Relaxed structures: P41212 TeO2(100) on P21 Te2O5(100)

1 cell of TeO2(100) on 1 of Te2O5(100), with [010] along [010]; the film is strained by +4.0% and −2.0% in the plane and +0.4% along its normal. The learned potential PET-MAD placed the film on the substrate, for up to three pairs of terminations. DFT then relaxed up to 6 Å on each side of the interface, with the rest of the substrate held and the rest of the film rigid, and the same atoms of each slab alone.

The interface (72 O and 32 Te atoms), relaxed in r2SCAN+rVV10:
104
Lattice="4.6808 0 0 0 7.9026 0 0 0 53.76" pbc="T T F"
O 2.295 4.751 6.533
O 0.811 2.86 7.795
Te 1.845 4.409 8.224
Te 4.62 1.364 8.83
O 2.746 6.081 8.766
O 1.593 0.471 8.934
O 3.033 3.404 9.36
O 0.617 5 9.64
O 3.911 0.094 10.359
O 0.459 2.379 10.407
Te 2.284 7.048 10.356
Te 4.17 3.946 10.916
O 3.298 5.524 11.377
O 3.079 2.778 12.003
O 0.756 4.254 12.324
O 0.985 1.481 13.002
Te 1.836 3.074 13.441
O 2.779 4.661 13.942
Te 0.009 7.883 14.026
O 1.652 6.994 14.111
O 3.064 2.071 14.582
O 0.724 3.552 14.971
O 3.993 6.532 15.442
Te 2.35 5.642 15.528
O 0.438 0.962 15.611
Te 4.176 2.549 16.113
O 3.325 4.142 16.552
O 3.051 1.407 17.178
O 0.71 2.811 17.559
O 0.985 0.075 18.186
Te 1.836 1.668 18.624
O 2.779 3.255 19.126
Te 0.009 6.478 19.209
O 1.652 5.588 19.295
O 3.064 0.666 19.766
O 0.724 2.146 20.155
O 3.993 5.126 20.626
Te 2.35 4.237 20.711
O 0.438 7.459 20.795
Te 4.176 1.143 21.296
O 3.325 2.736 21.735
O 3.061 7.891 22.378
O 0.724 1.413 22.739
O 0.969 6.555 23.358
Te 1.822 0.244 23.814
O 2.792 1.807 24.362
Te 0.01 5.028 24.402
O 1.649 4.133 24.472
O 3.023 7.122 24.992
O 0.683 0.752 25.328
O 3.99 3.702 25.844
Te 2.344 2.796 25.948
O 0.474 6.04 25.967
Te 4.166 7.635 26.488
O 3.235 1.276 26.99
O 3.18 6.39 27.603
O 0.693 7.785 27.919
Te 1.682 5.865 28.625
O 0.909 2.253 29.492
O 2.769 4.62 29.553
O 1.817 7.171 30.028
Te 0.361 0.678 30.178
Te 4.319 4.175 30.822
O 3.339 2.661 31.372
O 1.273 0.882 31.918
O 3.819 5.619 31.945
O 0.96 3.741 32.435
Te 2.008 2.287 32.987
Te 2.27 6.216 33.187
O 3.369 7.679 33.666
O 0.435 1.792 34.28
O 2.784 4.776 34.308
O 1.014 6.753 34.867
Te 4.586 0.315 35.344
Te 4.346 4.268 35.633
O 3.219 2.815 36.105
O 1.463 0.818 36.671
O 3.814 5.745 36.702
O 0.884 3.757 37.273
Te 1.996 2.291 37.741
Te 2.251 6.243 38.025
O 3.355 7.716 38.499
O 0.435 1.792 39.074
O 2.784 4.776 39.102
O 1.014 6.753 39.661
Te 4.586 0.315 40.138
Te 4.346 4.268 40.427
O 3.219 2.815 40.899
O 1.463 0.818 41.466
O 3.814 5.745 41.496
O 0.83 3.689 42.119
Te 1.989 2.267 42.585
Te 2.26 6.231 42.827
O 3.412 7.654 43.342
O 2.872 4.782 43.858
O 0.507 1.656 43.962
O 1.07 6.7 44.52
Te 4.59 0.195 45.023
Te 4.304 4.42 45.356
O 2.927 2.962 45.64
O 3.705 5.778 46.387
O 1.434 0.755 46.494
O 0.497 3.427 47.116
Te 2.033 2.368 47.224

The strained slab of P41212 TeO2(100) alone (32 O and 16 Te atoms), relaxed in r2SCAN+rVV10:
48
Lattice="4.6808 0 0 0 7.9026 0 0 0 32" pbc="T T F"
Te 2.148 6.226 6.699
O 3.689 7.253 6.812
O 2.708 4.619 7.436
O 0.449 1.713 7.548
O 1.256 6.835 8.272
Te 4.556 0.361 8.581
Te 4.243 4.046 8.898
O 3.08 2.661 9.401
O 3.668 5.511 9.947
O 1.299 0.743 10.056
O 0.748 3.6 10.557
Te 1.9 2.192 11.085
Te 2.168 6.122 11.313
O 3.316 7.545 11.781
O 0.346 1.694 12.396
O 2.694 4.678 12.425
O 0.924 6.655 12.983
Te 4.496 0.217 13.46
Te 4.256 4.17 13.749
O 3.13 2.717 14.221
O 1.373 0.719 14.788
O 3.725 5.647 14.818
O 0.795 3.658 15.389
Te 1.907 2.193 15.858
Te 2.161 6.145 16.142
O 3.265 7.618 16.616
O 0.346 1.694 17.19
O 2.694 4.678 17.219
O 0.924 6.655 17.778
Te 4.496 0.217 18.255
Te 4.256 4.17 18.543
O 3.13 2.717 19.015
O 1.373 0.719 19.582
O 3.725 5.647 19.612
O 0.74 3.591 20.236
Te 1.899 2.169 20.701
Te 2.17 6.133 20.943
O 3.322 7.555 21.458
O 2.783 4.684 21.974
O 0.417 1.558 22.079
O 0.98 6.602 22.637
Te 4.501 0.097 23.14
Te 4.214 4.322 23.473
O 2.838 2.864 23.756
O 3.616 5.68 24.503
O 1.344 0.657 24.611
O 0.408 3.329 25.233
Te 1.943 2.27 25.34

The interface (72 O and 32 Te atoms), relaxed in r2SCAN+rVV10:
104
Lattice="4.6808 0 0 0 7.9026 0 0 0 53.76" pbc="T T F"
O 1.704 5.208 6.628
O 0.927 2.917 7.82
Te 1.797 4.562 8.287
Te 0.091 1.402 8.841
O 2.829 6.149 8.844
O 1.78 0.601 9.008
O 3.09 3.527 9.31
O 0.649 5.089 9.749
O 4.097 0.105 10.382
O 0.486 2.457 10.423
Te 2.425 7.148 10.426
Te 4.166 3.996 10.941
O 3.304 5.565 11.453
O 3.054 2.798 11.981
O 0.733 4.26 12.374
O 0.985 1.481 13.015
Te 1.836 3.074 13.454
O 2.779 4.661 13.955
Te 0.009 7.883 14.039
O 1.652 6.994 14.124
O 3.064 2.071 14.595
O 0.724 3.552 14.984
Te 2.35 5.642 15.54
O 3.993 6.532 15.455
O 0.438 0.962 15.624
Te 4.176 2.549 16.126
O 3.325 4.142 16.564
O 3.051 1.407 17.191
O 0.71 2.811 17.572
O 0.985 0.075 18.198
Te 1.836 1.668 18.637
O 2.779 3.255 19.138
Te 0.009 6.478 19.222
O 1.652 5.588 19.308
O 3.064 0.666 19.778
O 0.724 2.146 20.168
O 3.993 5.126 20.638
Te 2.35 4.237 20.724
O 0.438 7.459 20.808
Te 4.176 1.143 21.309
O 3.325 2.736 21.748
O 3.047 7.872 22.346
O 0.702 1.424 22.787
O 0.943 6.598 23.328
Te 1.843 0.25 23.808
Te 0.222 4.92 24.298
O 2.857 1.719 24.371
O 1.941 4.233 24.459
O 2.995 7.016 24.959
O 0.772 0.639 25.461
O 4.274 3.489 25.655
O 0.474 5.935 25.921
Te 2.54 2.824 26.03
Te 4.119 7.524 26.39
O 3.386 1.23 27.02
O 2.879 3.881 27.942
O 3.619 6.601 27.881
Te 4.574 4.55 28.41
O 1.222 0.16 29.199
O 0.286 2.756 29.21
Te 1.674 1.708 30.012
O 4.157 5.23 30.1
Te 2.322 6.075 30.74
O 3.31 7.618 31.216
O 0.577 1.587 31.649
O 2.568 4.674 32.01
O 1.001 6.657 32.249
Te 4.607 0.187 32.802
Te 4.297 4.143 33.025
O 3.278 2.631 33.533
O 1.494 0.684 34.108
O 3.826 5.604 34.136
O 0.916 3.626 34.695
Te 2.025 2.162 35.172
Te 2.264 6.111 35.461
O 3.391 7.564 35.933
O 0.467 1.659 36.5
O 2.796 4.634 36.53
O 1.046 6.623 37.101
Te 4.614 0.186 37.569
Te 4.36 4.136 37.854
O 3.256 2.663 38.327
O 1.494 0.684 38.902
O 3.826 5.604 38.931
O 0.916 3.626 39.489
Te 2.025 2.162 39.966
Te 2.264 6.111 40.255
O 3.391 7.564 40.727
O 0.467 1.659 41.294
O 2.796 4.634 41.324
O 1.1 6.69 41.947
Te 4.621 0.21 42.413
Te 4.351 4.148 42.655
O 3.199 2.726 43.17
O 3.738 5.597 43.686
O 1.423 0.821 43.79
O 0.86 3.679 44.349
Te 2.02 2.281 44.852
Te 2.307 5.959 45.185
O 3.683 7.417 45.468
O 2.905 4.601 46.215
O 0.496 1.722 46.323
O 1.432 6.952 46.945
Te 4.578 0.108 47.052
